Relaxed structures: Pnma CaSc2O4(100) on P-3m1 ZrSe2(0001)

2 cells of CaSc2O4(100) on 6 of ZrSe2(0001), with [010] along [1-100]; the film is strained by +4.7% and +2.6% in the plane and −2.1% along its normal. The learned potential PET-MAD placed the film on the substrate, for up to three pairs of terminations. DFT then relaxed up to 6 Å on each side of the interface, with the rest of the substrate held and the rest of the film rigid, and the same atoms of each slab alone.

The interface (16 Ca, 64 O, 32 Sc, 48 Se and 24 Zr atoms), relaxed in r2SCAN+rVV10:
184
Lattice="0 6.5747 0 -11.3877 0 0 0 0 56" pbc="T T F"
Se -9.488 1.095 7.018
Se -5.692 1.095 7.018
Se -1.897 1.095 7.018
Se -11.386 4.383 7.018
Se -7.59 4.383 7.018
Se -3.795 4.383 7.018
Zr -9.495 3.279 8.58
Zr -5.699 3.279 8.58
Zr -1.903 3.279 8.58
Zr -7.597 6.566 8.58
Zr -3.801 6.566 8.58
Zr -0.005 6.566 8.58
Se -7.593 2.193 10.138
Se -3.797 2.193 10.138
Se -0.002 2.193 10.138
Se -9.491 5.48 10.138
Se -5.695 5.48 10.138
Se -1.899 5.48 10.138
Se -9.49 1.096 13.156
Se -5.694 1.096 13.156
Se -1.898 1.096 13.156
Se -7.592 4.383 13.156
Se -3.796 4.383 13.156
Se 0 4.383 13.156
Zr -7.592 0 14.724
Zr -3.796 0 14.724
Zr 0 0 14.724
Zr -9.49 3.287 14.724
Zr -5.694 3.287 14.724
Zr -1.898 3.287 14.724
Se -7.592 2.192 16.291
Se -3.796 2.192 16.291
Se 0 2.192 16.291
Se -9.49 5.479 16.291
Se -5.694 5.479 16.291
Se -1.898 5.479 16.291
Se -9.49 1.096 19.349
Se -5.694 1.096 19.349
Se -1.898 1.096 19.349
Se -7.592 4.383 19.349
Se -3.796 4.383 19.349
Se 0 4.383 19.349
Zr -7.592 0 20.916
Zr -3.796 0 20.916
Zr 0 0 20.916
Zr -9.49 3.287 20.916
Zr -5.694 3.287 20.916
Zr -1.898 3.287 20.916
Se -7.592 2.192 22.484
Se -3.796 2.192 22.484
Se 0 2.192 22.484
Se -9.49 5.479 22.484
Se -5.694 5.479 22.484
Se -1.898 5.479 22.484
Se -9.455 1.062 25.423
Se -1.95 1.132 25.543
Se -7.503 4.369 25.482
Se -0.036 4.384 25.458
Se -5.604 1.129 25.56
Se -3.782 4.43 25.596
Zr -9.492 3.258 26.919
Zr -7.53 0.003 26.982
Zr -0.029 0.02 26.986
Zr -1.882 3.319 27.149
Zr -3.752 0.017 27.224
Zr -5.641 3.305 27.153
Se -9.465 5.455 28.463
Se -11.328 2.189 28.576
Se -7.62 2.186 28.61
Se -5.727 5.51 28.715
Se -1.803 5.508 28.701
Se -3.765 2.236 28.751
Ca -9.556 2.32 31.224
Ca -9.563 5.605 31.324
O -11.237 0.673 31.426
O -11.24 3.955 31.422
O -7.981 0.669 32.019
O -7.98 3.954 32.015
O -2.783 2.31 32.513
Sc -0.769 2.312 32.539
O -2.792 5.598 32.512
Sc -0.788 5.598 32.537
Sc -6.519 5.593 32.65
Sc -6.529 2.305 32.652
O -5.384 0.665 33.061
O -5.384 3.947 33.061
O -10.112 2.312 33.502
O -10.124 5.597 33.537
Sc -3.275 0.672 33.654
Sc -3.276 3.954 33.653
O -1.139 0.666 33.932
O -1.139 3.956 33.931
Sc -8.966 0.673 34.016
Sc -8.965 3.949 34.017
O -7.46 2.308 34.377
O -7.456 5.594 34.373
O -3.983 2.304 35.127
O -3.987 5.591 35.129
Ca -5.809 0.658 35.514
Ca -5.809 3.948 35.514
Ca -0.328 2.31 35.568
Ca -0.324 5.597 35.563
O -9.612 0.666 35.927
O -9.612 3.947 35.927
O -1.754 0.666 36.668
O -1.754 3.954 36.668
Sc -8.935 2.304 37.129
O -6.822 2.309 37.112
Sc -3.229 2.306 37.117
Sc -8.935 5.592 37.129
O -6.822 5.597 37.112
Sc -3.229 5.594 37.117
O -4.44 0.661 37.67
O -4.44 3.949 37.67
O -10.927 2.308 37.973
O -10.927 5.595 37.973
O -8.546 0.661 38.529
Sc -6.434 0.671 38.512
Sc -0.75 0.662 38.527
O -8.546 3.948 38.529
Sc -0.75 3.949 38.527
Sc -6.434 3.959 38.512
O -2.226 2.308 38.974
O -2.226 5.595 38.974
O -5.737 2.314 39.753
O -5.737 5.601 39.753
Ca -3.722 0.639 40.069
Ca -3.722 3.926 40.069
Ca -9.417 2.29 40.185
Ca -9.417 5.578 40.185
O -0.045 0.669 40.5
O -0.045 3.956 40.5
O -7.921 0.662 41.28
O -7.921 3.95 41.28
Sc -6.444 2.308 41.727
O -2.855 2.305 41.725
Sc -0.742 2.31 41.741
Sc -6.444 5.596 41.727
O -2.855 5.592 41.725
Sc -0.742 5.598 41.741
O -5.236 0.665 42.281
O -5.236 3.953 42.281
O -10.136 2.305 42.583
O -10.136 5.592 42.583
Sc -8.925 0.664 43.137
Sc -3.241 0.654 43.126
O -1.128 0.664 43.14
Sc -3.241 3.941 43.126
Sc -8.925 3.951 43.137
O -1.128 3.951 43.14
O -7.449 2.308 43.586
O -7.449 5.595 43.586
O -3.915 2.304 44.332
O -3.915 5.591 44.332
Ca -6.037 0.665 44.698
Ca -0.102 2.304 44.739
Ca -6.037 3.953 44.698
Ca -0.102 5.592 44.739
O -9.689 0.66 45.112
O -9.689 3.948 45.112
O -1.772 0.662 45.884
O -1.772 3.949 45.884
Sc -3.281 2.309 46.246
Sc -3.281 5.596 46.246
O -6.817 2.309 46.339
O -6.817 5.597 46.339
Sc -8.957 2.312 46.588
Sc -8.957 5.599 46.588
O -4.414 0.665 46.75
O -4.414 3.953 46.75
O -11.083 2.306 47.173
O -11.083 5.593 47.173
Sc -0.825 0.66 47.594
Sc -0.825 3.947 47.594
O -8.484 0.665 47.709
Sc -6.482 0.666 47.739
O -8.484 3.953 47.709
Sc -6.482 3.954 47.739
O -2.278 2.309 48.289
O -2.278 5.597 48.289
O -5.52 2.311 48.865
O -5.52 5.598 48.865
Ca -3.897 0.667 48.997
Ca -3.897 3.955 48.997

The strained slab of Pnma CaSc2O4(100) alone (16 Ca, 64 O and 32 Sc atoms), relaxed in r2SCAN+rVV10:
112
Lattice="0 6.5747 0 -11.3877 0 0 0 0 32" pbc="T T F"
Ca -9.589 2.301 7.141
Ca -9.588 5.588 7.141
O -11.212 0.656 7.27
O -11.212 3.944 7.27
O -7.974 0.656 7.842
O -7.973 3.943 7.842
O -2.789 2.299 8.408
Sc -0.784 2.298 8.398
O -2.788 5.587 8.408
Sc -0.783 5.585 8.397
Sc -6.524 2.295 8.534
Sc -6.523 5.582 8.535
O -5.391 0.653 8.946
O -5.391 3.94 8.946
O -10.111 2.299 9.37
O -10.111 5.586 9.37
Sc -3.268 0.658 9.541
Sc -3.268 3.946 9.542
O -1.127 0.656 9.791
O -1.127 3.943 9.791
Sc -8.974 0.655 9.883
Sc -8.974 3.942 9.883
O -7.472 2.297 10.242
O -7.472 5.583 10.242
O -3.993 2.293 11.008
O -3.993 5.581 11.008
Ca -5.806 0.649 11.395
Ca -0.339 2.299 11.439
Ca -5.808 3.936 11.394
Ca -0.338 5.587 11.438
O -9.616 0.651 11.79
O -9.616 3.939 11.79
O -1.759 0.654 12.541
O -1.759 3.942 12.541
Sc -8.94 2.292 13.001
O -6.827 2.297 12.985
Sc -3.234 2.294 12.99
Sc -8.94 5.58 13.001
O -6.827 5.585 12.985
Sc -3.234 5.582 12.99
O -4.445 0.649 13.543
O -4.445 3.937 13.543
O -10.932 2.296 13.846
O -10.932 5.583 13.846
O -8.551 0.649 14.402
Sc -0.754 0.65 14.4
Sc -6.438 0.66 14.386
O -8.551 3.936 14.402
Sc -6.438 3.947 14.386
Sc -0.754 3.937 14.4
O -2.231 2.296 14.847
O -2.231 5.583 14.847
O -5.742 2.302 15.626
O -5.742 5.59 15.626
Ca -3.727 0.627 15.942
Ca -3.727 3.914 15.942
Ca -9.422 2.279 16.058
Ca -9.422 5.566 16.058
O -0.05 0.657 16.373
O -0.05 3.944 16.373
O -7.926 0.65 17.153
O -7.926 3.938 17.153
Sc -6.449 2.297 17.6
O -2.86 2.293 17.598
Sc -0.747 2.298 17.614
Sc -6.449 5.584 17.6
O -2.86 5.58 17.598
Sc -0.747 5.586 17.614
O -5.24 0.654 18.154
O -5.24 3.941 18.154
O -10.141 2.293 18.456
O -10.141 5.58 18.456
Sc -3.246 0.642 18.999
Sc -8.93 0.652 19.009
O -1.133 0.652 19.013
Sc -8.93 3.94 19.009
Sc -3.246 3.929 18.999
O -1.133 3.94 19.013
O -7.454 2.296 19.459
O -7.454 5.583 19.459
O -3.92 2.292 20.205
O -3.92 5.579 20.205
Ca -6.042 0.653 20.571
Ca -0.107 2.292 20.612
Ca -6.042 3.941 20.571
Ca -0.107 5.58 20.612
O -9.694 0.648 20.985
O -9.694 3.936 20.985
O -1.777 0.65 21.757
O -1.777 3.937 21.757
Sc -3.285 2.297 22.119
Sc -3.285 5.584 22.119
O -6.822 2.297 22.212
O -6.822 5.585 22.212
Sc -8.962 2.3 22.461
Sc -8.962 5.587 22.461
O -4.419 0.653 22.623
O -4.419 3.941 22.623
O -11.088 2.294 23.046
O -11.088 5.581 23.046
Sc -0.83 0.648 23.467
Sc -0.83 3.935 23.467
O -8.489 0.653 23.582
Sc -6.487 0.655 23.612
O -8.489 3.941 23.582
Sc -6.487 3.942 23.612
O -2.283 2.298 24.162
O -2.283 5.585 24.162
O -5.525 2.299 24.738
O -5.525 5.587 24.738
Ca -3.902 0.655 24.87
Ca -3.902 3.943 24.87
